Relaxed structures from a DFT study of Os on Si's site in SiO2 (P3221)

They can include metastable forms and reference structures, such as a clean host or a free molecule. Learned potentials proposed many of the starting structures, and made any amorphous part.

A periodic cell (O96OsSi47, charge +1, net moment 1 μB), relaxed in HSE06:
144
Lattice="-12.4556 4.3147 0 -2.4911 -12.9442 0 7.4733 4.3147 10.9336" pbc="T T T"
Os -13.673 -6.423 0.005
Si -3.659 -6.369 0.025
Si -11.155 -2.065 0.01
Si -1.207 -2.068 0.008
Si -8.672 2.238 0.016
O -4.713 -10.466 0.693
O -9.738 -1.787 0.719
O -4.751 -1.805 0.725
O -12.227 2.51 0.693
O -7.245 2.518 0.7
O -7.287 -6.097 0.768
O -2.26 -6.061 0.757
O -9.832 -6.783 1.025
O -12.287 -5.73 0.974
O -4.77 -6.811 1.103
O -12.225 -2.537 1.121
O -7.244 -2.526 1.104
O -2.263 -2.515 1.142
O -9.739 1.787 1.132
O -4.735 1.826 1.104
O -2.289 -11.353 1.314
Si -6.181 -6.571 1.84
Si -1.181 -6.578 1.84
Si -3.698 -2.289 1.845
Si -8.654 -2.243 1.823
Si -11.174 2.042 1.822
Si -6.165 2.064 1.811
Si -3.794 -10.924 1.922
Si -11.13 -6.495 1.911
O -11.751 -7.878 2.435
O -6.638 -7.958 2.519
O -1.689 -7.976 2.473
O -4.165 -3.67 2.531
O -9.131 -3.607 2.539
O 0.795 -3.629 2.534
O -6.625 0.696 2.521
O -1.797 0.673 2.599
O -8.509 -1.084 2.936
O 1.395 -1.09 2.915
O -6.055 3.231 2.918
O -3.565 -9.734 2.959
O -1.023 -5.474 3.002
O -6.042 -5.44 2.979
O -3.61 -1.16 2.997
O -10.9 -5.458 3.099
Si -7.603 -8.621 3.629
Si -2.6 -8.622 3.636
Si -7.565 0.014 3.642
Si -10.129 4.338 3.603
Si -9.99 -4.275 3.722
Si -5.102 -4.331 3.669
Si -0.109 -4.328 3.673
Si -2.708 -0.051 3.724
O -8.546 -7.494 4.295
O -3.517 -7.492 4.305
O -8.493 1.129 4.343
O 1.402 1.119 4.33
O -10.942 -3.181 4.411
O -6.029 -3.206 4.354
O -1.071 -3.235 4.362
O -3.634 1.065 4.418
O -1.665 -9.309 4.749
O -9.147 3.659 4.676
O -4.193 -5.012 4.817
O 0.852 -4.978 4.794
O -9.025 -4.942 4.823
O -6.64 -0.685 4.764
O -1.732 -0.723 4.81
O -4.193 3.623 4.754
Si -8.651 2.318 5.419
Si -8.634 -6.373 5.455
Si -3.666 -6.387 5.469
Si 1.332 -6.335 5.516
Si -1.199 -2.085 5.484
Si -6.159 -2.049 5.467
Si -3.71 2.274 5.486
Si 1.297 2.267 5.461
O -7.192 -6.205 6.144
O -2.266 2.538 6.145
O -7.228 2.663 6.101
O -2.257 -6.106 6.191
O -4.736 -1.797 6.186
O 0.235 -1.801 6.154
O 2.725 2.513 6.156
O -9.722 -1.735 6.264
O -4.713 -6.956 6.562
O 0.242 -6.821 6.598
O -2.244 -2.561 6.619
O -7.224 -2.508 6.594
O 2.749 -2.453 6.554
O 0.223 1.812 6.571
O -4.765 1.862 6.632
O -7.231 6.123 6.555
Si -6.145 -6.713 7.247
Si -6.222 2.141 7.243
Si -1.18 -6.56 7.304
Si -8.638 -2.277 7.323
Si -3.669 -2.265 7.297
Si 1.317 -2.238 7.266
Si -1.203 2.076 7.269
Si 3.8 2.054 7.268
O -6.816 0.753 7.817
O -1.666 -7.92 8.014
O -9.125 -3.653 7.996
O -4.178 -3.631 8.004
O 0.857 -3.607 7.983
O -1.705 0.708 7.955
O 3.323 0.687 7.969
O -4.186 4.902 7.971
O -5.988 -5.556 8.366
O -1.036 -5.394 8.412
O -3.536 -1.128 8.434
O 1.429 -1.086 8.386
O -1.062 3.224 8.393
O 3.928 3.202 8.394
O 4.003 -5.506 8.522
O -6.117 3.196 8.455
Si -5.077 -4.444 9.037
Si -7.559 0.038 9.032
Si 2.373 -8.647 9.106
Si -0.08 -4.298 9.102
Si -2.598 0.011 9.098
Si 2.393 -0.006 9.09
Si -5.133 4.285 9.126
Si -0.117 4.313 9.111
O -6.212 -3.374 9.658
O 1.443 -7.527 9.799
O -1.017 -3.206 9.828
O -3.538 1.095 9.825
O 1.473 1.089 9.825
O -6.046 5.421 9.811
O -1.064 5.416 9.818
O 4.021 -3.293 9.93
O -6.296 -0.578 9.942
O 0.873 -4.996 10.207
O -1.627 -0.667 10.191
O 3.345 -0.741 10.166
O -4.195 3.606 10.244
O 0.816 3.609 10.221
O 5.788 3.619 10.242
O -4.204 -5.012 10.253
Si 1.314 -6.371 10.911
Si -1.191 -2.033 10.918
Si 1.308 2.249 10.932

A periodic cell (O96OsSi47), relaxed in HSE06:
144
Lattice="-12.4556 4.3147 0 -2.4911 -12.9442 0 7.4733 4.3147 10.9336" pbc="T T T"
Si -6.113 -10.687 0.003
Si -8.679 -6.362 0.019
Si -8.66 2.253 0.016
O -4.665 -10.493 0.701
O -2.261 -6.084 0.722
O -9.736 -1.776 0.703
O -4.75 -1.819 0.72
O -12.223 2.488 0.674
O -7.223 2.508 0.691
O -7.282 -6.077 0.769
O -12.242 -5.748 0.827
O -9.807 -6.798 1.081
O -4.769 -6.802 1.092
O -12.214 -2.516 1.117
O -7.247 -2.521 1.103
O -2.26 -2.537 1.115
O -9.726 1.808 1.14
O -4.707 1.828 1.118
O -2.166 -11.17 1.484
Si -6.177 -6.56 1.835
Si -1.185 -6.59 1.815
Si -11.209 -6.465 1.83
Si -3.682 -2.286 1.834
Si -8.663 -2.238 1.815
Si -11.17 2.053 1.816
Si -6.146 2.064 1.807
Si -3.705 -10.893 1.94
O -11.756 -7.864 2.432
O -1.686 -7.978 2.465
O -6.639 -7.943 2.518
O -4.149 -3.653 2.55
O -9.144 -3.596 2.53
O 0.807 -3.626 2.526
O -6.616 0.696 2.514
O -1.741 0.7 2.619
O -8.512 -1.074 2.924
O 1.373 -1.082 2.908
O -6.04 3.225 2.918
O -3.654 -9.677 2.999
O -1.033 -5.465 2.967
O -6.022 -5.434 2.979
O -3.57 -1.136 2.96
O -10.945 -5.441 3.054
Si -7.59 -8.625 3.628
Si -2.613 -8.611 3.623
Si -7.565 0.021 3.631
Si -10.144 4.362 3.574
Si -10.019 -4.295 3.689
Si -5.099 -4.317 3.675
Si -0.109 -4.335 3.65
Si -2.668 -0.034 3.708
O -8.531 -7.518 4.322
O -3.469 -7.428 4.287
O -6.044 -3.195 4.341
O -8.492 1.136 4.331
O -10.931 -3.191 4.423
O -1.062 -3.241 4.352
O -3.615 1.054 4.418
O 1.387 1.108 4.353
O -1.688 -9.305 4.745
O -4.166 3.616 4.74
O -9.17 3.661 4.652
O -9.036 -4.964 4.78
O -4.202 -4.982 4.842
O 0.846 -4.994 4.772
O -6.64 -0.678 4.753
O -1.723 -0.733 4.808
Si -8.663 2.334 5.398
Si -8.638 -6.371 5.45
Si -3.665 -6.365 5.472
Si 1.327 -6.34 5.515
Si -1.202 -2.098 5.481
Si -6.173 -2.044 5.462
Si -3.708 2.264 5.482
Si 1.284 2.275 5.456
O -7.241 2.697 6.075
O -7.206 -6.18 6.159
O -2.282 -6.07 6.24
O -4.75 -1.807 6.181
O 0.22 -1.817 6.177
O -2.28 2.523 6.178
O 2.712 2.533 6.155
O -9.747 -1.714 6.291
O -4.732 -6.994 6.509
O 2.74 -2.449 6.534
O 0.219 -6.822 6.582
O -2.262 -2.584 6.597
O -7.251 -2.497 6.573
O 0.221 1.825 6.581
O -4.792 1.858 6.602
O -7.243 6.139 6.551
Si -6.144 -6.732 7.23
Si -6.25 2.138 7.215
Si -1.184 -6.551 7.321
Si -8.644 -2.252 7.34
Si -3.681 -2.282 7.291
Si 1.323 -2.241 7.273
Si -1.203 2.066 7.289
Si 3.79 2.073 7.261
O -6.876 0.761 7.759
O -4.203 4.871 7.924
O 3.322 -7.954 7.992
O -1.674 -7.916 8.02
O -4.183 -3.647 7.992
O 0.872 -3.605 8.007
O -1.68 0.69 7.974
O 3.317 0.706 7.97
O -5.927 -5.624 8.373
O -1.001 -5.404 8.44
O -3.531 -1.128 8.404
O 1.446 -1.082 8.388
O -6.13 3.182 8.44
O -1.06 3.218 8.412
O 3.919 3.221 8.388
O 4.023 -5.499 8.542
Si -5.088 -4.448 9.045
Si -7.559 0.081 9.043
Si 2.375 -8.639 9.105
Si -0.052 -4.301 9.135
Si -2.6 -0.009 9.102
Si 2.388 0.016 9.092
Si -5.137 4.269 9.098
Si -0.12 4.316 9.122
O -6.259 -3.455 9.618
O 1.453 -7.527 9.814
O 3.94 -3.21 9.831
O -3.521 1.105 9.805
O 1.448 1.113 9.803
O -6.041 5.414 9.781
O -1.069 5.412 9.831
O -0.998 -3.222 9.862
O -6.324 -0.394 10.005
O -4.171 -5.007 10.241
O 0.911 -4.997 10.23
O -1.642 -0.695 10.198
O 3.329 -0.678 10.204
O -4.194 3.601 10.217
O 0.822 3.625 10.234
O 5.788 3.604 10.227
Os -6.308 -2.087 10.813
Si 3.798 -2.035 10.932
Si -3.681 2.247 10.927
Si 6.274 2.233 10.919
Si 1.304 2.255 10.932

A periodic cell (O96OsSi47, charge -1, net moment 3 μB), relaxed in HSE06:
144
Lattice="-12.4556 4.3147 0 -2.4911 -12.9442 0 7.4733 4.3147 10.9336" pbc="T T T"
Si -6.109 -10.723 0.028
Si -8.738 -6.361 0.015
Si -6.158 -2.067 0.011
Si -8.716 2.316 0.011
O -4.678 -10.601 0.749
O -9.75 -1.782 0.717
O -12.232 2.445 0.689
O -7.273 2.592 0.689
O -7.362 -6.12 0.82
O -2.303 -5.989 0.8
O -4.772 -1.773 0.776
O -4.811 -6.845 0.997
O -9.972 -6.68 0.993
O -12.252 -2.481 1.095
O -7.258 -2.536 1.092
O -2.28 -2.508 1.131
O -4.764 1.831 1.103
O -9.73 1.784 1.153
O -12.449 -5.536 1.252
O -2.197 -11.63 1.382
Si -6.182 -6.599 1.802
Si -1.199 -6.544 1.836
Si -8.666 -2.24 1.816
Si -11.17 2.047 1.828
Si -6.194 2.109 1.791
Si -3.61 -11.079 1.892
Si -11.272 -6.382 1.927
Si -3.695 -2.283 1.865
O -6.606 -7.981 2.512
O -1.716 -7.912 2.483
O -11.749 -7.834 2.475
O -4.145 -3.683 2.527
O -9.13 -3.6 2.541
O -6.676 0.745 2.502
O 0.825 -3.627 2.564
O -1.785 0.628 2.684
O -3.476 -9.819 2.917
O -5.998 -5.469 2.937
O -8.52 -1.07 2.916
O 1.378 -1.093 2.92
O -6.068 3.263 2.911
O -1.014 -5.449 3.005
O -3.615 -1.183 3.04
O -10.81 -5.513 3.212
Si -2.581 -8.674 3.596
Si -7.596 -8.606 3.621
Si -7.571 0.02 3.631
Si -10.154 4.363 3.577
Si -5.073 -4.37 3.658
Si -9.959 -4.276 3.748
Si -0.106 -4.314 3.684
Si -2.72 -0.06 3.772
O -3.524 -7.587 4.329
O -8.506 -7.451 4.283
O -1.088 -3.222 4.347
O -6.003 -3.256 4.352
O -10.911 -3.16 4.413
O -3.673 1.05 4.448
O -8.485 1.103 4.393
O 1.367 1.077 4.391
O -9.173 3.647 4.64
O -1.597 -9.301 4.713
O -6.611 -0.723 4.691
O -4.203 3.623 4.748
O -4.165 -5.082 4.787
O 0.828 -4.969 4.826
O -8.951 -4.879 4.856
O -1.821 -0.754 4.918
Si -8.593 -6.335 5.45
Si -6.165 -2.077 5.445
Si -8.673 2.338 5.416
Si -3.657 -6.455 5.465
Si 1.34 -6.328 5.526
Si -1.278 -2.14 5.528
Si -3.736 2.275 5.492
Si 1.311 2.28 5.455
O -7.149 -6.197 6.132
O 2.744 2.509 6.149
O -7.255 2.749 6.076
O -2.253 -6.145 6.197
O 0.148 -1.863 6.217
O -4.761 -1.808 6.183
O -2.292 2.541 6.154
O -9.73 -1.706 6.276
O -7.266 -2.526 6.528
O 2.705 -2.42 6.539
O -7.202 6.158 6.543
O -4.706 -7.004 6.561
O 0.246 -6.843 6.593
O -2.332 -2.71 6.609
O -4.806 1.894 6.631
O 0.228 1.907 6.589
Si -6.28 2.159 7.22
Si -6.13 -6.725 7.257
Si -1.163 -6.559 7.314
Si -8.635 -2.262 7.334
Si -3.73 -2.307 7.325
Si 1.291 -2.226 7.287
Si -1.208 2.132 7.276
Si 3.825 2.065 7.256
O -6.952 0.794 7.696
O -4.228 4.872 7.919
O 3.282 -7.958 7.964
O 3.359 0.692 7.957
O -1.653 0.764 7.985
O -1.641 -7.907 8.052
O -4.313 -3.591 8.085
O 0.89 -3.567 8.085
O -3.449 -1.099 8.343
O 1.397 -1.013 8.341
O -5.975 -5.626 8.394
O -0.986 -5.384 8.405
O 3.923 3.203 8.391
O -1.096 3.299 8.386
O 4.01 -5.485 8.495
O -6.151 3.181 8.462
Si -7.389 -0.05 9.006
Si 2.374 -8.642 9.103
Si -5.306 -4.354 9.125
Si -2.563 0.011 9.08
Si 2.429 -0.016 9.067
Si -5.148 4.27 9.101
Si -0.127 4.349 9.132
Si -0.051 -4.311 9.169
O -6.538 -3.446 9.595
O -6.034 -0.664 9.597
O 1.428 -7.554 9.822
O -3.502 1.081 9.831
O -6.058 5.396 9.807
O -1.049 5.463 9.839
O -1.031 -3.27 9.915
O 1.557 1.078 9.865
O 4.222 -3.389 9.994
O 3.378 -0.849 10.061
O -1.573 -0.689 10.139
O 0.919 -5.026 10.246
O -4.175 3.596 10.193
O 0.795 3.587 10.216
O 5.777 3.588 10.221
O -4.329 -4.976 10.281
Os -6.182 -2.071 10.926
Si 3.856 -2.128 10.916
Si -3.688 2.246 10.924
Si 6.265 2.235 10.931

A periodic cell (O96OsSi47, charge +1, net moment 1 μB), relaxed in DD-r2SCAN (41.7% exact exchange):
144
Lattice="-12.2604 4.2471 0 -2.4521 -12.7414 0 7.3562 4.2471 10.7833" pbc="T T T"
Os -13.447 -6.297 0.002
Si -3.594 -6.241 0.024
Si -10.972 -2.015 0.012
Si -1.177 -2.017 0.005
Si -8.527 2.231 0.013
O -11.992 2.47 0.644
O -4.595 -10.295 0.652
O -7.107 -5.995 0.705
O -2.172 -5.975 0.698
O -9.54 -1.762 0.669
O -4.631 -1.78 0.671
O -7.089 2.486 0.651
O -12.027 -5.646 0.919
O -9.606 -6.692 1.069
O -4.638 -6.711 1.139
O -7.084 -2.489 1.13
O -4.617 1.8 1.125
O -11.985 -2.506 1.15
O -2.184 -2.481 1.16
O -9.543 1.761 1.153
O -2.217 -11.167 1.322
Si -6.068 -6.49 1.816
Si -1.152 -6.502 1.814
Si -3.63 -2.278 1.815
Si -8.509 -2.233 1.799
Si -10.989 1.988 1.796
Si -6.06 2.011 1.784
Si -3.727 -10.776 1.895
Si -10.932 -6.42 1.892
O -6.566 -7.871 2.444
O -1.693 -7.896 2.401
O -11.59 -7.789 2.367
O -6.55 0.643 2.442
O -4.123 -3.656 2.459
O -9.012 -3.597 2.468
O 0.758 -3.613 2.463
O -1.793 0.615 2.516
O -8.406 -1.11 2.935
O 1.344 -1.109 2.909
O -5.989 3.137 2.918
O -3.543 -9.623 2.964
O -5.976 -5.395 2.977
O -1.039 -5.428 2.992
O -3.584 -1.183 2.986
O -10.751 -5.415 3.102
Si -7.514 -8.486 3.579
Si -2.594 -8.487 3.587
Si -5.049 -4.264 3.619
Si -0.14 -4.264 3.62
Si -7.475 0.013 3.589
Si -10.003 4.274 3.552
Si -9.858 -4.211 3.674
Si -2.695 -0.051 3.666
O -8.44 -7.339 4.203
O -3.494 -7.334 4.21
O 1.348 1.146 4.232
O -8.385 1.151 4.244
O -10.797 -3.097 4.315
O -5.958 -3.118 4.259
O -1.083 -3.147 4.266
O -3.601 1.091 4.31
O -9.032 3.646 4.648
O -1.668 -9.118 4.724
O -6.554 -0.632 4.729
O -4.147 3.612 4.724
O -4.147 -4.894 4.785
O 0.809 -4.865 4.761
O -8.9 -4.825 4.794
O -1.73 -0.672 4.774
Si -8.505 2.307 5.342
Si -8.486 -6.253 5.382
Si -3.597 -6.264 5.394
Si 1.322 -6.215 5.441
Si -6.047 -1.993 5.391
Si -1.168 -2.027 5.406
Si -3.643 2.259 5.407
Si 1.282 2.256 5.389
O -7.035 -6.115 6.025
O 0.276 -1.762 6.03
O -2.192 2.495 6.03
O 2.721 2.476 6.039
O -7.072 2.63 5.98
O -2.172 -6.009 6.065
O -4.613 -1.763 6.065
O -9.522 -1.705 6.138
O -4.592 -6.845 6.511
O 0.286 -6.718 6.55
O -7.061 -2.468 6.54
O 2.75 -2.415 6.498
O 0.259 1.778 6.519
O -7.076 6.023 6.503
O -2.16 -2.517 6.566
O -4.653 1.824 6.567
Si -6.116 2.085 7.138
Si -6.037 -6.634 7.15
Si -1.151 -6.483 7.204
Si -8.488 -2.26 7.221
Si -3.598 -2.256 7.197
Si 1.307 -2.224 7.163
Si -1.178 2.015 7.174
Si 3.75 1.999 7.17
O -6.735 0.705 7.664
O -4.132 -3.627 7.842
O 0.815 -3.595 7.826
O -1.708 0.648 7.812
O 3.245 0.635 7.826
O -4.14 4.778 7.83
O -1.668 -7.841 7.863
O -9.002 -3.631 7.852
O -5.927 -5.511 8.292
O -1.049 -5.352 8.335
O 1.383 -1.115 8.313
O -1.076 3.129 8.319
O 3.842 3.115 8.315
O 3.918 -5.449 8.434
O -3.512 -1.162 8.366
O -6.045 3.104 8.368
Si -5.027 -4.377 8.909
Si -7.477 0.049 8.897
Si 2.311 -8.509 8.981
Si -0.106 -4.231 8.973
Si -2.592 0.005 8.977
Si 2.322 -0.001 8.969
Si -5.081 4.214 9.001
Si -0.148 4.246 8.987
O -6.129 -3.278 9.488
O 1.399 -7.369 9.631
O 1.408 1.121 9.641
O -5.98 5.371 9.636
O -1.078 5.374 9.644
O 3.905 -3.18 9.73
O -1.027 -3.113 9.65
O -3.518 1.114 9.652
O -6.238 -0.51 9.843
O -4.165 -4.889 10.143
O 0.839 -4.873 10.098
O 3.256 -0.668 10.086
O -1.635 -0.617 10.099
O -4.159 3.586 10.145
O 0.774 3.6 10.124
O 5.678 3.602 10.135
Si 1.307 -6.245 10.762
Si -1.152 -1.98 10.77
Si 1.295 2.239 10.78

A periodic cell (O96OsSi47), relaxed in DD-r2SCAN (41.7% exact exchange):
144
Lattice="-12.2604 4.2471 0 -2.4521 -12.7414 0 7.3562 4.2471 10.7833" pbc="T T T"
Si -6.008 -10.496 0.005
Si -8.526 -6.245 0.023
Si -3.614 -6.222 -0.001
Si -8.516 2.245 0.013
O -11.988 2.446 0.631
O -7.069 2.479 0.643
O -4.555 -10.32 0.666
O -7.105 -5.981 0.707
O -2.182 -5.994 0.667
O -9.544 -1.758 0.658
O -4.633 -1.793 0.669
O -11.973 -5.692 0.751
O -9.581 -6.704 1.131
O -4.641 -6.709 1.125
O -11.983 -2.493 1.141
O -7.09 -2.484 1.13
O -2.182 -2.504 1.133
O -4.596 1.795 1.137
O -9.53 1.779 1.16
O -2.113 -10.993 1.479
Si -6.066 -6.486 1.81
Si -1.161 -6.517 1.788
Si -11.009 -6.394 1.806
Si -3.617 -2.279 1.806
Si -8.521 -2.233 1.793
Si -10.983 1.996 1.793
Si -6.045 2.006 1.78
Si -3.645 -10.749 1.918
O -6.569 -7.865 2.441
O -1.696 -7.896 2.398
O -11.593 -7.78 2.369
O -6.548 0.638 2.431
O -9.023 -3.593 2.46
O -4.112 -3.645 2.474
O 0.776 -3.614 2.459
O -1.74 0.635 2.536
O -8.413 -1.105 2.927
O 1.326 -1.103 2.903
O -5.974 3.123 2.922
O -3.627 -9.575 3.005
O -10.809 -5.394 3.048
O -5.957 -5.397 2.978
O -1.045 -5.42 2.956
O -3.547 -1.167 2.956
Si -10.016 4.295 3.528
Si -7.502 -8.495 3.578
Si -2.607 -8.48 3.579
Si -5.047 -4.257 3.624
Si -0.137 -4.272 3.599
Si -9.891 -4.235 3.64
Si -7.476 0.015 3.578
Si -2.657 -0.041 3.653
O -8.427 -7.368 4.228
O -3.455 -7.282 4.195
O -5.974 -3.116 4.247
O -8.384 1.152 4.236
O -1.073 -3.152 4.252
O -10.784 -3.103 4.325
O -3.584 1.078 4.312
O 1.332 1.132 4.261
O -9.053 3.645 4.629
O -1.688 -9.118 4.723
O 0.8 -4.881 4.747
O -6.55 -0.63 4.713
O -4.121 3.603 4.712
O -8.921 -4.855 4.753
O -4.154 -4.871 4.806
O -1.722 -0.684 4.777
Si -8.516 2.319 5.325
Si -8.492 -6.258 5.379
Si -3.595 -6.247 5.397
Si 1.321 -6.221 5.444
Si -6.058 -1.992 5.383
Si -1.169 -2.044 5.403
Si -3.638 2.247 5.404
Si 1.271 2.261 5.388
O -7.048 -6.094 6.038
O 0.266 -1.783 6.048
O 2.711 2.493 6.039
O -7.083 2.659 5.957
O -2.189 -5.98 6.105
O -4.621 -1.781 6.053
O -2.202 2.477 6.061
O -9.543 -1.68 6.171
O -4.606 -6.88 6.467
O 0.27 -6.725 6.539
O -7.084 -2.454 6.521
O -2.172 -2.546 6.544
O 2.744 -2.413 6.484
O -4.676 1.818 6.542
O 0.26 1.791 6.535
O -7.085 6.032 6.503
Si -6.035 -6.653 7.136
Si -6.14 2.083 7.112
Si -1.152 -6.478 7.22
Si -3.607 -2.281 7.187
Si -8.488 -2.232 7.243
Si 1.314 -2.228 7.173
Si -1.177 2.003 7.196
Si 3.741 2.016 7.166
O -6.79 0.715 7.611
O -4.131 -3.653 7.825
O -1.683 0.629 7.834
O 3.24 0.654 7.833
O -4.154 4.749 7.788
O -1.676 -7.839 7.869
O -9.007 -3.612 7.854
O 0.83 -3.593 7.854
O -5.872 -5.578 8.301
O -3.507 -1.166 8.331
O 1.397 -1.109 8.313
O -1.075 3.122 8.339
O 3.837 3.134 8.309
O -1.015 -5.364 8.361
O -6.058 3.093 8.352
O 3.945 -5.438 8.463
Si -5.038 -4.38 8.914
Si -7.478 0.104 8.912
Si 2.317 -8.502 8.982
Si -0.082 -4.236 9.006
Si -2.596 -0.02 8.981
Si 2.314 0.019 8.973
Si -5.083 4.198 8.975
Si -0.151 4.247 8.997
O -6.174 -3.351 9.433
O 1.41 -7.369 9.648
O 3.825 -3.095 9.636
O -3.503 1.118 9.631
O 1.384 1.14 9.627
O -5.973 5.363 9.61
O -1.014 -3.134 9.686
O -1.08 5.369 9.657
O -6.277 -0.318 9.911
O -4.135 -4.886 10.13
O 0.873 -4.877 10.124
O -1.651 -0.647 10.106
O 3.237 -0.612 10.121
O -4.158 3.577 10.119
O 0.781 3.613 10.135
O 5.68 3.586 10.124
Os -6.214 -2.021 10.661
Si -3.619 2.223 10.778
Si 1.289 2.243 10.782
Si 6.188 2.216 10.769

A periodic cell (O96OsSi47, charge -1, net moment 3 μB), relaxed in DD-r2SCAN (41.7% exact exchange):
144
Lattice="-12.2604 4.2471 0 -2.4521 -12.7414 0 7.3562 4.2471 10.7833" pbc="T T T"
Si -5.996 -10.527 0.021
Si -8.567 -6.224 0.007
Si -6.053 -2.007 0.004
O -11.994 2.402 0.627
O -7.12 2.564 0.627
O -4.559 -10.431 0.706
O -7.166 -6.005 0.746
O -2.188 -5.884 0.732
O -4.643 -1.757 0.709
O -9.542 -1.75 0.657
O -4.658 -6.731 1.046
O -9.74 -6.573 1.028
O -7.091 -2.495 1.119
O -2.193 -2.48 1.148
O -11.995 -2.448 1.132
O -4.651 1.809 1.112
O -12.186 -5.427 1.209
O -9.533 1.762 1.159
O -2.118 -11.447 1.378
Si -6.093 2.061 1.75
Si -6.06 -6.511 1.778
Si -1.157 -6.463 1.809
Si -3.623 -2.276 1.829
Si -8.517 -2.226 1.788
Si -10.983 1.996 1.791
Si -3.539 -10.936 1.862
Si -11.061 -6.293 1.91
O -6.538 -7.891 2.424
O -1.732 -7.822 2.396
O -11.577 -7.739 2.394
O -6.601 0.695 2.408
O -4.101 -3.671 2.45
O -9.014 -3.584 2.465
O 0.792 -3.608 2.488
O -1.774 0.555 2.587
O -3.444 -9.714 2.919
O -5.932 -5.424 2.945
O -8.415 -1.091 2.913
O 1.333 -1.105 2.899
O -6.006 3.174 2.897
O -1.019 -5.407 3.003
O -3.592 -1.207 3.02
O -10.653 -5.466 3.225
Si -2.578 -8.533 3.542
Si -10.026 4.309 3.51
Si -7.509 -8.467 3.559
Si -5.016 -4.3 3.609
Si -0.127 -4.247 3.629
Si -7.477 0.026 3.569
Si -9.821 -4.206 3.7
Si -2.706 -0.065 3.703
O -3.511 -7.427 4.229
O -8.398 -7.293 4.181
O -1.093 -3.135 4.248
O -5.923 -3.158 4.253
O -10.765 -3.077 4.318
O -8.372 1.141 4.279
O -3.629 1.08 4.326
O 1.316 1.123 4.273
O -9.062 3.65 4.606
O -1.602 -9.096 4.682
O -6.52 -0.66 4.65
O -4.157 3.614 4.703
O -4.116 -4.957 4.759
O -8.812 -4.756 4.817
O 0.798 -4.85 4.79
O -1.821 -0.708 4.872
Si -8.525 2.342 5.328
Si -3.589 -6.331 5.39
Si -8.444 -6.214 5.367
Si 1.335 -6.205 5.449
Si -1.247 -2.083 5.444
Si -6.047 -2.009 5.365
Si -3.666 2.265 5.399
Si 1.297 2.278 5.372
O -7.097 2.735 5.945
O -6.99 -6.115 6.005
O -2.218 2.514 6.027
O 2.737 2.483 6.027
O -2.168 -6.049 6.068
O -4.632 -1.759 6.063
O 0.188 -1.813 6.085
O -9.522 -1.678 6.143
O -4.583 -6.888 6.517
O 0.295 -6.73 6.545
O -2.248 -2.67 6.546
O -7.093 -2.478 6.473
O 2.708 -2.37 6.471
O -4.694 1.857 6.549
O 0.261 1.873 6.522
O -7.051 6.063 6.477
Si 3.773 2.016 7.148
Si -6.172 2.113 7.095
Si -6.026 -6.651 7.157
Si -1.132 -6.482 7.212
Si -3.66 -2.3 7.221
Si -8.479 -2.243 7.229
Si 1.283 -2.213 7.174
Si -1.183 2.072 7.166
O -6.876 0.757 7.509
O 3.219 -7.864 7.82
O 3.275 0.645 7.802
O -1.666 0.7 7.811
O -4.178 4.745 7.775
O -1.642 -7.832 7.894
O -4.29 -3.589 7.907
O 0.849 -3.567 7.904
O -5.941 -5.582 8.317
O -1.001 -5.346 8.333
O -3.412 -1.15 8.296
O 1.358 -1.055 8.274
O 3.842 3.12 8.303
O -1.103 3.192 8.309
O 3.923 -5.417 8.399
O -6.075 3.087 8.364
Si -7.305 -0.021 8.846
Si 2.356 -0.005 8.94
Si 2.316 -8.502 8.973
Si -5.269 -4.293 8.983
Si -0.071 -4.243 9.03
Si -2.551 0.011 8.951
Si -5.096 4.198 8.971
Si -0.155 4.279 9.001
O -6.466 -3.354 9.431
O -5.958 -0.586 9.462
O 1.388 -7.39 9.647
O -3.474 1.111 9.646
O -5.996 5.347 9.621
O -1.025 -3.163 9.724
O 1.48 1.117 9.664
O -1.065 5.417 9.653
O 4.115 -3.265 9.783
O 3.294 -0.753 9.99
O -1.562 -0.612 10.04
O -4.294 -4.86 10.15
O 0.895 -4.899 10.13
O -4.144 3.58 10.095
O 0.756 3.585 10.122
O 5.662 3.57 10.115
Os -6.069 -2.004 10.765
Si 3.818 -2.049 10.765
Si -3.615 2.232 10.772
Si 6.178 2.215 10.771
Si -1.217 6.555 10.777
